Relaxed structures from a DFT study of the reaction SiMe3(NMe2) → SiMe3* + NMe2* (dissociative adsorption) on bare bixbyite In2O3(111)

They can include metastable forms and reference structures, such as a clean host or a free molecule. Learned potentials proposed many of the starting structures, and made any amorphous part.

A slab (48 In and 72 O atoms), relaxed in r2SCAN+rVV10 with the first 40 atoms held:
120
Lattice="14.3236 0 0 -7.1618 12.4046 0 0 0 25" pbc="T T F"
O -0.072 6.263 6
O 1.769 9.211 6
O -1.705 9.331 6
O 3.417 6.011 6.369
O -3.668 6.436 6.37
O 0.243 12.359 6.369
O 10.505 0.03 6.508
O 8.788 2.981 6.468
O 1.933 3.287 6.508
O 5.347 3.3 6.468
O 7.343 6.12 6.468
O 9.039 9.083 6.508
In -0.003 8.268 6.784
In 6.966 1.944 6.857
In 9.152 5.06 6.857
In 5.36 5.396 6.857
In -1.804 5.543 6.966
In 3.259 8.071 6.965
In -1.463 11.191 6.966
In 10.611 2.016 7.104
In 3.6 2.203 7.105
In 1.517 5.307 7.093
In 7.267 8.181 7.105
In -3.327 8.433 7.094
In 1.802 11.065 7.093
In 0.326 2.225 7.333
In -5.4 11.005 7.333
In 5.066 11.575 7.333
O 1.904 0.682 7.372
O 12.775 1.308 7.37
O 6.798 10.41 7.373
O 5.116 0.781 7.595
O 11.085 4.04 7.595
O 5.277 7.579 7.595
O -0.346 4.232 7.854
O 3.665 9.989 7.854
O -3.326 10.585 7.854
O 1.596 7.308 8.069
O -1.633 7.364 8.07
O 0.03 10.133 8.069
O 7.218 2.198 8.959
O 5.453 5.051 8.959
O 8.807 5.152 8.959
O 10.517 1.814 9.234
O 3.471 2.385 9.234
O 7.489 8.201 9.234
O 1.93 4.866 9.37
O -3.915 8.296 9.37
O 1.977 11.643 9.37
O 0.309 1.988 9.467
O -5.597 11.138 9.468
O 5.28 11.679 9.467
In 2.046 0.824 9.829
In 5.348 1.29 9.755
In 12.582 1.36 9.83
In 10.528 3.987 9.755
In 5.602 7.124 9.755
In 6.85 10.217 9.829
In -0.002 4.133 9.974
In 7.159 4.133 9.974
In -3.583 10.336 9.974
In 3.578 10.336 9.974
In 1.737 6.907 10.118
In -2.051 7.443 10.118
In 0.306 10.455 10.118
In 8.717 1.143 10.193
In 3.791 4.28 10.193
In 8.97 6.977 10.193
O -0.314 6.28 10.481
O 1.876 8.992 10.481
O -1.569 9.532 10.481
O -1.935 3.401 10.577
O 5.179 9.029 10.578
O -3.251 12.376 10.578
O 6.829 0.065 10.713
O 10.848 5.882 10.713
O 3.801 6.453 10.714
O 5.512 3.115 10.989
O 8.865 3.216 10.988
O 7.1 6.069 10.989
O 1.628 0.902 11.878
O 12.723 0.96 11.879
O 7.126 10.539 11.878
O 0.341 4.035 12.095
O -3.84 10.087 12.095
O 3.491 10.683 12.095
O 9.041 0.688 12.353
O 3.235 4.225 12.353
O 9.202 7.487 12.352
In -0.331 6.041 12.616
O 1.544 6.958 12.579
O -1.91 7.584 12.579
In 2.09 9.097 12.616
In -1.766 9.666 12.616
O 0.359 10.261 12.578
In 7.051 0.086 12.843
In 10.719 6.065 12.843
In 3.706 6.251 12.843
In -1.523 2.96 12.855
In 5.354 9.606 12.854
In -3.84 12.239 12.855
In 11.059 0.196 12.982
In 1.799 2.724 12.982
In 8.619 9.48 12.982
In 8.959 2.871 13.09
In 5.166 3.207 13.09
In 7.353 6.323 13.09
In 7.159 12.403 13.163
O -1.939 4.979 13.44
O 3.814 8.236 13.44
O -1.883 11.59 13.44
O 6.975 2.147 13.479
O 8.972 4.968 13.48
O 5.53 5.287 13.479
O 3.662 1.831 13.579
O 10.901 2.256 13.579
O 6.914 8.313 13.578
O 0.067 2.003 13.948
O -5.463 11.34 13.947
O 5.388 11.46 13.947

A slab (5 C, 15 H, 48 In, 1 N, 72 O and 1 Si atoms), relaxed in r2SCAN+rVV10 with the first 40 atoms held:
142
Lattice="14.3236 0 0 -7.1618 12.4046 0 0 0 25" pbc="T T F"
O -0.072 6.263 6
O 1.769 9.211 6
O -1.705 9.331 6
O 3.417 6.011 6.369
O -3.668 6.436 6.37
O 0.243 12.359 6.369
O 10.505 0.03 6.508
O 8.788 2.981 6.468
O 1.933 3.287 6.508
O 5.347 3.3 6.468
O 7.343 6.12 6.468
O 9.039 9.083 6.508
In -0.003 8.268 6.784
In 6.966 1.944 6.857
In 9.152 5.06 6.857
In 5.36 5.396 6.857
In -1.804 5.543 6.966
In 3.259 8.071 6.965
In -1.463 11.191 6.966
In 10.611 2.016 7.104
In 3.6 2.203 7.105
In 1.517 5.307 7.093
In 7.267 8.181 7.105
In -3.327 8.433 7.094
In 1.802 11.065 7.093
In 0.326 2.225 7.333
In -5.4 11.005 7.333
In 5.066 11.575 7.333
O 1.904 0.682 7.372
O 12.775 1.308 7.37
O 6.798 10.41 7.373
O 5.116 0.781 7.595
O 11.085 4.04 7.595
O 5.277 7.579 7.595
O -0.346 4.232 7.854
O 3.665 9.989 7.854
O -3.326 10.585 7.854
O 1.596 7.308 8.069
O -1.633 7.364 8.07
O 0.03 10.133 8.069
O 7.22 2.196 8.957
O 5.451 5.047 8.959
O 8.808 5.153 8.957
O 10.514 1.819 9.231
O 3.47 2.383 9.235
O 7.492 8.204 9.232
O 1.93 4.865 9.373
O -3.915 8.3 9.372
O 1.977 11.646 9.368
O 0.304 1.984 9.469
O -5.598 11.158 9.475
O 5.278 11.675 9.462
In 5.603 7.123 9.749
In 5.346 1.288 9.751
In 12.574 1.359 9.807
In 10.529 3.99 9.752
In 6.85 10.218 9.817
In 2.04 0.848 9.882
In 0.016 4.119 9.992
In 7.16 4.134 9.968
In -3.588 10.344 9.975
In 3.578 10.335 9.971
In 1.731 6.907 10.117
In -2.05 7.444 10.116
In 0.305 10.457 10.117
In 8.714 1.144 10.192
In 3.784 4.271 10.204
In 8.973 6.979 10.188
O -0.321 6.267 10.475
O 1.874 8.997 10.471
O -1.571 9.535 10.48
O -1.932 3.403 10.577
O 5.182 9.027 10.578
O -3.255 12.382 10.594
O 6.825 0.065 10.714
O 10.848 5.883 10.713
O 3.802 6.456 10.699
O 5.52 3.11 10.983
O 8.867 3.219 10.988
O 7.106 6.072 10.982
O 12.697 0.945 11.847
O 1.649 0.98 11.939
O 7.13 10.541 11.865
O 0.346 4.025 12.131
O -3.84 10.095 12.096
O 3.487 10.675 12.092
O 9.039 0.685 12.348
O 3.25 4.225 12.36
O 9.205 7.488 12.351
O 1.541 6.964 12.545
In -0.334 6.031 12.605
O -1.905 7.583 12.583
In 2.088 9.093 12.605
In -1.77 9.669 12.614
O 0.357 10.261 12.579
In 7.048 0.085 12.842
In -1.537 2.953 12.818
In 10.72 6.064 12.842
In 3.722 6.253 12.817
In 5.353 9.603 12.848
In -3.836 12.266 12.858
In 11.055 0.189 12.978
In 8.622 9.485 12.974
In 14.314 0.002 13.104
In 8.96 2.871 13.088
In 5.176 3.207 13.077
In 7.364 6.329 13.082
In 1.8 2.79 13.211
O -1.947 4.973 13.45
O 3.811 8.23 13.443
O 6.983 2.146 13.489
O 8.977 4.968 13.483
O 5.553 5.292 13.471
O -1.883 11.587 13.452
O 3.709 1.825 13.632
O 10.899 2.249 13.584
O 6.918 8.319 13.578
O -5.471 11.346 13.937
O 5.389 11.455 13.937
O -0.025 1.955 13.954
H 1.368 5.684 14.718
H 3.618 4.812 14.968
H -0.047 4.67 15.151
C 0.968 4.956 15.438
N 1.837 3.769 15.476
H 1.599 0.354 15.716
C 3.214 4.197 15.778
H 3.86 3.324 15.882
H -1.049 2.251 15.981
H 3.129 1.072 16.195
H 0.921 5.467 16.409
C 2.082 0.959 16.486
H 3.268 4.795 16.693
Si 1.275 2.6 16.771
C -0.577 2.569 16.909
H -0.985 3.535 17.215
H 2.056 0.387 17.418
H -0.838 1.849 17.691
C 1.915 3.292 18.399
H 2.997 3.207 18.509
H 1.638 4.336 18.564
H 1.461 2.714 19.209

A slab (5 C, 15 H, 48 In, 1 N, 72 O and 1 Si atoms), relaxed in r2SCAN+rVV10 with the first 40 atoms held:
142
Lattice="14.3236 0 0 -7.1618 12.4046 0 0 0 25" pbc="T T F"
O -0.072 6.263 6
O 1.769 9.211 6
O -1.705 9.331 6
O 3.417 6.011 6.369
O -3.668 6.436 6.37
O 0.243 12.359 6.369
O 10.505 0.03 6.508
O 8.788 2.981 6.468
O 1.933 3.287 6.508
O 5.347 3.3 6.468
O 7.343 6.12 6.468
O 9.039 9.083 6.508
In -0.003 8.268 6.784
In 6.966 1.944 6.857
In 9.152 5.06 6.857
In 5.36 5.396 6.857
In -1.804 5.543 6.966
In 3.259 8.071 6.965
In -1.463 11.191 6.966
In 10.611 2.016 7.104
In 3.6 2.203 7.105
In 1.517 5.307 7.093
In 7.267 8.181 7.105
In -3.327 8.433 7.094
In 1.802 11.065 7.093
In 0.326 2.225 7.333
In -5.4 11.005 7.333
In 5.066 11.575 7.333
O 1.904 0.682 7.372
O 12.775 1.308 7.37
O 6.798 10.41 7.373
O 5.116 0.781 7.595
O 11.085 4.04 7.595
O 5.277 7.579 7.595
O -0.346 4.232 7.854
O 3.665 9.989 7.854
O -3.326 10.585 7.854
O 1.596 7.308 8.069
O -1.633 7.364 8.07
O 0.03 10.133 8.069
O 7.225 2.191 8.956
O 5.46 5.044 8.951
O 8.798 5.146 8.953
O 10.52 1.812 9.233
O 3.473 2.381 9.23
O 7.488 8.205 9.232
O 1.919 4.867 9.369
O -3.909 8.295 9.371
O 1.981 11.648 9.366
O 0.314 2 9.474
O -5.599 11.138 9.468
O 5.284 11.68 9.467
In 10.526 3.982 9.747
In 5.603 7.125 9.747
In 2.045 0.825 9.822
In 5.35 1.286 9.751
In 12.589 1.361 9.819
In 6.85 10.218 9.83
In 7.161 4.128 9.97
In -0.012 4.162 10.001
In -3.584 10.334 9.97
In 3.581 10.338 9.968
In 1.714 6.904 10.133
In -2.039 7.432 10.13
In 0.308 10.457 10.113
In 8.718 1.142 10.19
In 3.792 4.281 10.167
In 8.967 6.977 10.175
O 1.879 9.004 10.458
O -1.569 9.537 10.473
O -1.935 3.394 10.575
O -0.327 6.276 10.553
O 5.182 9.029 10.583
O -3.252 12.376 10.579
O 6.829 0.062 10.713
O 10.832 5.878 10.688
O 3.81 6.456 10.685
O 5.525 3.104 10.978
O 8.87 3.215 10.99
O 7.097 6.067 10.983
O 1.624 0.89 11.873
O 12.717 0.951 11.873
O 7.124 10.536 11.883
O 0.332 4.062 12.14
O -3.847 10.092 12.092
O 3.497 10.68 12.093
O 3.248 4.205 12.296
O 9.186 7.486 12.338
O 9.039 0.684 12.351
O 1.591 6.955 12.49
O -1.937 7.589 12.567
In 2.103 9.09 12.585
In -1.772 9.669 12.597
O 0.361 10.254 12.578
In 7.049 0.082 12.838
In -1.53 2.952 12.823
In -0.322 6.079 12.776
In 10.692 6.056 12.805
In 3.714 6.245 12.805
In 5.353 9.6 12.858
In -3.843 12.237 12.852
In 11.057 0.19 12.983
In 1.794 2.72 12.951
In 8.617 9.478 12.979
In 8.957 2.865 13.09
In 5.157 3.2 13.07
In 7.34 6.32 13.081
In 7.156 12.396 13.159
O -2.009 4.943 13.401
O -1.884 11.583 13.448
O 6.968 2.141 13.483
O 8.951 4.963 13.485
O 5.519 5.281 13.481
O 3.814 8.23 13.46
O 3.65 1.83 13.588
O 10.898 2.241 13.599
O 6.914 8.31 13.593
O 0.064 1.993 13.942
O -5.463 11.336 13.955
O 5.385 11.455 13.955
H 1.942 4.873 14.325
H 0.292 8.677 14.675
H 1.706 7.681 15.097
H -1.937 7.836 15.061
N -0.169 6.693 15.247
C 2.09 4.852 15.41
C 0.668 7.902 15.355
H -1.478 4.046 15.521
H 2.914 5.533 15.648
H -2.184 6.168 15.603
H 2.404 3.845 15.697
C -1.536 7.038 15.692
H -0.293 3.011 16.292
C -0.767 3.993 16.348
Si 0.496 5.347 16.255
H 0.641 8.322 16.367
H -1.539 7.393 16.73
H -1.332 4.06 17.281
C 0.897 5.988 17.963
H 1.694 6.733 17.966
H 0.024 6.416 18.462
H 1.234 5.147 18.576

A slab (5 C, 15 H, 48 In, 1 N, 72 O and 1 Si atoms), relaxed in r2SCAN+rVV10 with the first 40 atoms held:
142
Lattice="14.3236 0 0 -7.1618 12.4046 0 0 0 25" pbc="T T F"
O -0.072 6.263 6
O 1.769 9.211 6
O -1.705 9.331 6
O 3.417 6.011 6.369
O -3.668 6.436 6.37
O 0.243 12.359 6.369
O 10.505 0.03 6.508
O 8.788 2.981 6.468
O 1.933 3.287 6.508
O 5.347 3.3 6.468
O 7.343 6.12 6.468
O 9.039 9.083 6.508
In -0.003 8.268 6.784
In 6.966 1.944 6.857
In 9.152 5.06 6.857
In 5.36 5.396 6.857
In -1.804 5.543 6.966
In 3.259 8.071 6.965
In -1.463 11.191 6.966
In 10.611 2.016 7.104
In 3.6 2.203 7.105
In 1.517 5.307 7.093
In 7.267 8.181 7.105
In -3.327 8.433 7.094
In 1.802 11.065 7.093
In 0.326 2.225 7.333
In -5.4 11.005 7.333
In 5.066 11.575 7.333
O 1.904 0.682 7.372
O 12.775 1.308 7.37
O 6.798 10.41 7.373
O 5.116 0.781 7.595
O 11.085 4.04 7.595
O 5.277 7.579 7.595
O -0.346 4.232 7.854
O 3.665 9.989 7.854
O -3.326 10.585 7.854
O 1.596 7.308 8.069
O -1.633 7.364 8.07
O 0.03 10.133 8.069
O 7.22 2.196 8.957
O 5.451 5.048 8.957
O 8.807 5.154 8.955
O 10.514 1.818 9.231
O 3.469 2.383 9.237
O 7.49 8.205 9.232
O 1.93 4.864 9.376
O -3.915 8.3 9.369
O 1.977 11.646 9.369
O 0.304 1.986 9.469
O -5.599 11.156 9.475
O 5.279 11.673 9.463
In 5.344 1.288 9.75
In 12.575 1.358 9.809
In 10.529 3.989 9.751
In 5.602 7.122 9.75
In 6.852 10.218 9.823
In 2.036 0.846 9.88
In 0.016 4.121 9.994
In 7.162 4.136 9.962
In -3.588 10.34 9.972
In 3.579 10.335 9.972
In 1.734 6.907 10.121
In -2.049 7.441 10.116
In 0.306 10.455 10.118
In 8.714 1.143 10.191
In 3.783 4.272 10.205
In 8.97 6.981 10.185
O -0.321 6.266 10.478
O 1.879 8.997 10.468
O -1.571 9.531 10.481
O -1.93 3.401 10.573
O 5.182 9.026 10.582
O -3.258 12.378 10.587
O 6.822 0.065 10.712
O 10.844 5.886 10.704
O 3.807 6.448 10.706
O 5.52 3.116 10.974
O 8.867 3.22 10.987
O 7.105 6.072 10.982
O 12.697 0.944 11.85
O 1.636 0.975 11.936
O 7.132 10.541 11.873
O 0.35 4.028 12.139
O -3.84 10.09 12.095
O 3.491 10.673 12.094
O 9.038 0.683 12.346
O 9.2 7.494 12.348
O 3.246 4.224 12.379
O 1.553 6.961 12.526
In -0.329 6.034 12.613
O -1.905 7.579 12.588
In 2.092 9.09 12.602
In -1.765 9.662 12.615
O 0.361 10.258 12.572
In 7.047 0.084 12.841
In -1.541 2.949 12.812
In 10.709 6.067 12.83
In 3.719 6.249 12.829
In -3.836 12.25 12.837
In 5.354 9.602 12.853
In 11.054 0.186 12.979
In 8.623 9.491 12.985
In 14.317 0.002 13.12
In 8.963 2.871 13.087
In 5.188 3.216 13.062
In 7.36 6.333 13.081
In 1.802 2.781 13.206
O -1.97 4.962 13.413
O 6.986 2.147 13.485
O 8.97 4.97 13.482
O 5.552 5.296 13.477
O 3.812 8.229 13.453
O -1.879 11.578 13.452
O 3.729 1.807 13.564
O 10.896 2.243 13.59
O 6.92 8.322 13.588
O -5.461 11.356 13.95
O 5.389 11.455 13.941
O -0.026 1.965 13.96
H 1.173 6.079 14.922
H -0.553 5.539 15.014
H 4.144 3.422 15.38
H 3.362 5.017 15.513
C 0.358 5.765 15.583
H 2.993 1.439 15.748
N 2.07 3.336 15.701
H -0.977 2.637 15.911
C 3.372 3.994 15.898
H 1.241 1.415 16.009
C 2.161 1.949 16.234
H 0.128 6.61 16.236
Si 0.778 4.234 16.577
C -0.719 3.172 16.827
H 3.661 4.035 16.955
H -1.564 3.801 17.12
H 2.334 1.951 17.318
H -0.561 2.437 17.619
C 1.443 4.775 18.242
H 2.205 5.553 18.167
H 1.863 3.944 18.814
H 0.616 5.183 18.829

A slab (5 C, 15 H, 48 In, 1 N, 72 O and 1 Si atoms), relaxed in r2SCAN+rVV10 with the first 40 atoms held:
142
Lattice="14.3236 0 0 -7.1618 12.4046 0 0 0 25" pbc="T T F"
O -0.072 6.263 6
O 1.769 9.211 6
O -1.705 9.331 6
O 3.417 6.01 6.369
O -3.668 6.436 6.37
O 0.243 12.359 6.369
O 10.505 0.03 6.508
O 8.788 2.981 6.468
O 1.933 3.287 6.508
O 5.347 3.3 6.468
O 7.343 6.12 6.468
O 9.039 9.083 6.508
In -0.003 8.268 6.784
In 6.966 1.944 6.857
In 9.152 5.06 6.857
In 5.36 5.396 6.857
In -1.804 5.543 6.966
In 3.259 8.071 6.965
In -1.462 11.191 6.966
In 10.611 2.016 7.104
In 3.6 2.203 7.105
In 1.517 5.307 7.093
In 7.268 8.181 7.105
In -3.327 8.433 7.094
In 1.802 11.065 7.093
In 0.326 2.225 7.333
In -5.4 11.005 7.333
In 5.066 11.575 7.333
O 1.904 0.682 7.372
O 12.776 1.308 7.37
O 6.798 10.41 7.373
O 5.116 0.781 7.595
O 11.084 4.04 7.595
O 5.277 7.579 7.595
O -0.346 4.232 7.854
O 3.665 9.989 7.854
O -3.326 10.585 7.854
O 1.596 7.308 8.069
O -1.633 7.364 8.07
O 0.03 10.132 8.069
O 7.22 2.199 8.956
O 5.444 5.055 8.963
O 8.809 5.149 8.957
O 10.52 1.814 9.235
O 3.473 2.389 9.239
O 7.481 8.196 9.236
O 1.935 4.868 9.371
O -3.917 8.295 9.369
O 1.973 11.651 9.36
O 0.313 1.988 9.469
O -5.595 11.137 9.467
O 5.285 11.683 9.466
In 2.051 0.823 9.822
In 5.347 1.29 9.752
In 12.585 1.361 9.829
In 10.529 3.986 9.754
In 5.576 7.115 9.779
In 6.852 10.212 9.817
In 0.002 4.136 9.969
In 7.157 4.134 9.966
In -3.583 10.334 9.973
In 3.576 10.347 9.963
In 1.76 6.906 10.132
In -2.052 7.44 10.113
In 0.306 10.456 10.115
In 8.715 1.146 10.189
In 3.79 4.291 10.219
In 8.967 6.976 10.186
O -0.315 6.278 10.466
O 1.883 9.001 10.461
O -1.57 9.529 10.478
O -1.934 3.4 10.58
O 5.176 9.036 10.565
O -3.249 12.372 10.579
O 6.828 0.067 10.712
O 10.848 5.88 10.713
O 3.801 6.434 10.797
O 5.522 3.107 10.984
O 8.865 3.218 10.988
O 7.106 6.065 10.979
O 1.626 0.876 11.874
O 12.732 0.958 11.881
O 7.131 10.529 11.871
O 0.34 4.03 12.09
O -3.839 10.081 12.096
O 3.493 10.7 12.077
O 9.045 0.692 12.35
O 3.234 4.182 12.358
O 9.198 7.478 12.351
In -0.342 6.043 12.593
O 1.512 6.989 12.551
O -1.918 7.582 12.584
In 2.103 9.104 12.591
In -1.76 9.661 12.61
O 0.363 10.265 12.561
In 7.055 0.077 12.839
In -1.517 2.958 12.85
In 10.717 6.057 12.84
In 5.357 9.6 12.815
In -3.836 12.221 12.856
In 11.064 0.196 12.976
In 1.803 2.697 12.954
In 3.622 6.197 13.012
In 8.619 9.469 12.98
In 8.961 2.865 13.086
In 5.175 3.188 13.076
In 7.348 6.308 13.074
In 7.158 12.391 13.162
O -1.934 4.978 13.449
O 3.83 8.249 13.401
O 6.981 2.132 13.495
O 8.978 4.96 13.487
O 5.555 5.258 13.483
O -1.877 11.576 13.451
O 3.67 1.805 13.59
O 10.908 2.253 13.585
O 6.911 8.302 13.585
O 0.076 1.998 13.95
O 5.384 11.445 13.947
O -5.466 11.327 13.954
H 1.196 4.695 14.649
H 0.824 6.36 15.144
H 1.398 8.465 15.146
H 3.385 3.766 15.199
N 2.867 5.824 15.328
C 1.432 5.484 15.373
H 5.462 7.697 15.378
H 2.824 9.497 15.416
H 4.691 4.835 15.746
C 3.622 4.643 15.813
C 2.181 8.735 15.862
H 1.136 5.105 16.357
Si 3.222 7.262 16.387
C 5.044 7.587 16.38
H 1.676 9.174 16.726
H 3.348 4.39 16.843
H 5.593 6.803 16.908
H 5.233 8.525 16.91
C 2.681 6.819 18.126
H 1.606 6.646 18.209
H 3.199 5.95 18.534
H 2.918 7.665 18.777

A slab (5 C, 15 H, 48 In, 1 N, 72 O and 1 Si atoms), relaxed in r2SCAN+rVV10 with the first 40 atoms held:
142
Lattice="14.3236 0 0 -7.1618 12.4046 0 0 0 25" pbc="T T F"
O -0.072 6.263 6
O 1.769 9.211 6
O -1.705 9.331 6
O 3.417 6.011 6.369
O -3.668 6.436 6.37
O 0.243 12.359 6.369
O 10.505 0.03 6.508
O 8.788 2.981 6.468
O 1.933 3.287 6.508
O 5.347 3.3 6.468
O 7.343 6.12 6.468
O 9.039 9.083 6.508
In -0.003 8.268 6.784
In 6.966 1.944 6.857
In 9.152 5.06 6.857
In 5.36 5.396 6.857
In -1.804 5.543 6.966
In 3.259 8.071 6.965
In -1.463 11.191 6.966
In 10.611 2.016 7.104
In 3.6 2.203 7.105
In 1.517 5.307 7.093
In 7.267 8.181 7.105
In -3.327 8.433 7.094
In 1.802 11.065 7.093
In 0.326 2.225 7.333
In -5.4 11.005 7.333
In 5.066 11.575 7.333
O 1.904 0.682 7.372
O 12.775 1.308 7.37
O 6.798 10.41 7.373
O 5.116 0.781 7.595
O 11.085 4.04 7.595
O 5.277 7.579 7.595
O -0.346 4.232 7.854
O 3.665 9.989 7.854
O -3.326 10.585 7.854
O 1.596 7.308 8.069
O -1.633 7.364 8.07
O 0.03 10.133 8.069
O 8.8 5.195 8.938
O 7.209 2.208 8.952
O 5.457 5.057 8.951
O 10.527 1.83 9.226
O 3.473 2.371 9.241
O 7.487 8.208 9.227
O 1.979 11.642 9.332
O 1.923 4.851 9.385
O -3.917 8.303 9.367
O 0.288 1.979 9.482
O -5.601 11.144 9.472
O 5.284 11.685 9.478
In 10.516 4.012 9.729
In 5.597 7.135 9.749
In 2.038 0.825 9.825
In 5.375 1.256 9.795
In 6.842 10.208 9.799
In 12.553 1.342 9.885
In -0.007 4.121 9.973
In 7.158 4.154 9.959
In -3.584 10.338 9.978
In 3.568 10.359 9.986
In 8.704 1.155 10.143
In 1.739 6.9 10.113
In -2.043 7.45 10.117
In 0.303 10.479 10.13
In 3.809 4.275 10.166
In 8.97 6.989 10.183
O -0.315 6.248 10.496
O 1.888 8.981 10.453
O -1.583 9.534 10.466
O -1.951 3.41 10.578
O 5.173 9.036 10.572
O -3.28 12.385 10.606
O 10.859 5.894 10.71
O 3.806 6.447 10.701
O 6.851 0.059 10.78
O 8.868 3.316 10.944
O 5.517 3.119 10.974
O 7.093 6.091 10.984
O 1.582 0.92 11.896
O 7.129 10.512 11.85
O 12.706 0.991 11.974
O 0.29 3.952 12.145
O -3.826 10.103 12.114
O 3.492 10.67 12.118
O 9.151 0.836 12.15
O 3.257 4.225 12.319
O 9.203 7.513 12.331
O 0.378 10.196 12.498
In -0.328 6.043 12.627
O 1.559 6.914 12.568
O -1.896 7.597 12.583
In 2.11 9.057 12.582
In -1.735 9.698 12.605
In -1.652 2.992 12.768
In 10.723 6.105 12.835
In 3.743 6.231 12.828
In 5.341 9.602 12.846
In 1.86 2.744 12.889
In -3.78 12.233 12.869
In 8.977 2.909 13.02
In 8.629 9.486 12.979
In 0.178 12.402 13.048
In 5.234 3.17 13.075
In 7.359 6.333 13.082
In 7.12 12.337 13.052
In 10.869 0.14 13.258
O 3.831 8.202 13.436
O -1.801 11.612 13.438
O 7.031 2.158 13.471
O -1.94 4.994 13.451
O 8.992 5.006 13.48
O 5.55 5.264 13.475
O 3.661 1.844 13.583
O 6.921 8.324 13.584
O 10.892 2.314 13.67
O -5.476 11.373 13.925
O 5.412 11.445 13.975
O 0.121 1.993 14.097
H 2.327 10.031 14.689
N 1.864 12.115 14.663
H 8.767 1.721 15.32
C 1.944 10.823 15.344
H 1.283 4.408 15.545
H -0.486 4.601 15.557
C 8.87 0.715 15.727
H 0.976 10.494 15.744
Si 0.128 2.209 15.763
H 11.99 2.166 15.953
C 0.351 4.055 16.006
H 2.514 1.619 16.058
H 1.483 0.204 16.213
H 12.689 0.558 16.185
H 2.658 10.859 16.177
H 7.972 0.524 16.33
H 9.736 0.716 16.401
C 12.817 1.62 16.418
C 1.563 1.264 16.468
H 0.404 4.329 17.063
H 12.749 1.744 17.502
H 1.604 1.36 17.556

A slab (5 C, 15 H, 48 In, 1 N, 72 O and 1 Si atoms), relaxed in r2SCAN+rVV10 with the first 40 atoms held:
142
Lattice="14.3236 0 0 -7.1618 12.4046 0 0 0 25" pbc="T T F"
O -0.072 6.263 6
O 1.769 9.211 6
O -1.705 9.331 6
O 3.417 6.011 6.369
O -3.668 6.436 6.37
O 0.243 12.359 6.369
O 10.505 0.03 6.508
O 8.788 2.981 6.468
O 1.933 3.287 6.508
O 5.347 3.3 6.468
O 7.343 6.12 6.468
O 9.039 9.083 6.508
In -0.003 8.268 6.784
In 6.966 1.944 6.857
In 9.152 5.06 6.857
In 5.36 5.396 6.857
In -1.804 5.543 6.966
In 3.259 8.071 6.965
In -1.463 11.191 6.966
In 10.611 2.016 7.104
In 3.6 2.203 7.105
In 1.517 5.307 7.093
In 7.267 8.181 7.105
In -3.327 8.433 7.094
In 1.802 11.065 7.093
In 0.326 2.225 7.333
In -5.4 11.005 7.333
In 5.066 11.575 7.333
O 1.904 0.682 7.372
O 12.775 1.308 7.37
O 6.798 10.41 7.373
O 5.116 0.781 7.595
O 11.085 4.04 7.595
O 5.277 7.579 7.595
O -0.346 4.232 7.854
O 3.665 9.989 7.854
O -3.326 10.585 7.854
O 1.596 7.308 8.069
O -1.633 7.364 8.07
O 0.03 10.133 8.069
O 8.801 5.195 8.938
O 7.21 2.208 8.952
O 5.457 5.057 8.952
O 10.527 1.831 9.226
O 3.473 2.37 9.241
O 7.487 8.209 9.228
O 1.979 11.641 9.333
O 1.924 4.85 9.386
O -3.918 8.303 9.365
O 0.286 1.979 9.481
O -5.602 11.146 9.473
O 5.284 11.685 9.478
In 10.518 4.011 9.73
In 5.597 7.135 9.75
In 2.036 0.828 9.829
In 5.375 1.256 9.794
In 6.842 10.209 9.801
In 12.552 1.342 9.887
In -0.006 4.12 9.975
In 7.159 4.154 9.959
In -3.585 10.338 9.977
In 3.568 10.358 9.985
In 8.703 1.155 10.141
In 1.741 6.9 10.112
In -2.044 7.451 10.116
In 0.304 10.478 10.13
In 3.809 4.274 10.167
In 8.969 6.989 10.183
O -0.314 6.25 10.492
O 1.889 8.98 10.453
O -1.584 9.535 10.463
O -1.95 3.41 10.583
O 5.174 9.036 10.572
O -3.282 12.386 10.606
O 10.86 5.895 10.71
O 3.806 6.446 10.702
O 6.849 0.058 10.779
O 8.869 3.316 10.945
O 5.518 3.117 10.973
O 7.093 6.091 10.985
O 1.577 0.929 11.901
O 7.128 10.515 11.853
O 12.704 0.989 11.974
O 9.149 0.834 12.148
O 0.294 3.955 12.149
O -3.827 10.101 12.111
O 3.494 10.667 12.117
O 3.262 4.223 12.318
O 9.202 7.513 12.332
O 0.378 10.194 12.495
In -0.33 6.045 12.619
O 1.558 6.913 12.573
O -1.898 7.598 12.58
In 2.11 9.056 12.583
In -1.736 9.698 12.602
In -1.652 2.989 12.778
In 10.723 6.105 12.834
In 3.744 6.228 12.831
In 5.341 9.602 12.848
In 1.861 2.75 12.901
In -3.778 12.234 12.862
In 8.977 2.907 13.02
In 8.629 9.488 12.979
In 0.177 12.401 13.045
In 5.234 3.169 13.075
In 7.361 6.333 13.083
In 7.119 12.339 13.057
In 10.868 0.137 13.25
O -1.937 4.997 13.45
O 3.832 8.2 13.436
O -1.8 11.61 13.437
O 7.032 2.157 13.471
O 8.995 5.005 13.48
O 5.553 5.263 13.476
O 3.662 1.839 13.581
O 6.923 8.325 13.586
O 10.89 2.305 13.672
O -5.471 11.378 13.921
O 5.411 11.447 13.979
O 0.091 2.004 14.099
H 2.35 10.029 14.685
N 1.861 12.107 14.66
H 8.761 1.711 15.321
C 1.942 10.813 15.335
H 1.469 4.332 15.44
C 8.871 0.705 15.726
H 2.551 2.939 15.717
H 0.971 10.47 15.718
Si 0.152 2.242 15.761
H -1.556 4.043 15.862
H 12.025 2.462 16.029
C 1.605 3.406 16.016
H 1.324 0.119 16.234
H 2.642 10.852 16.181
H 7.978 0.51 16.336
C -1.426 3.056 16.315
H 9.741 0.708 16.394
H 6.742 12.341 16.375
C 0.416 0.608 16.595
H 1.714 3.71 17.061
H -1.434 3.175 17.402
H 0.484 0.721 17.68
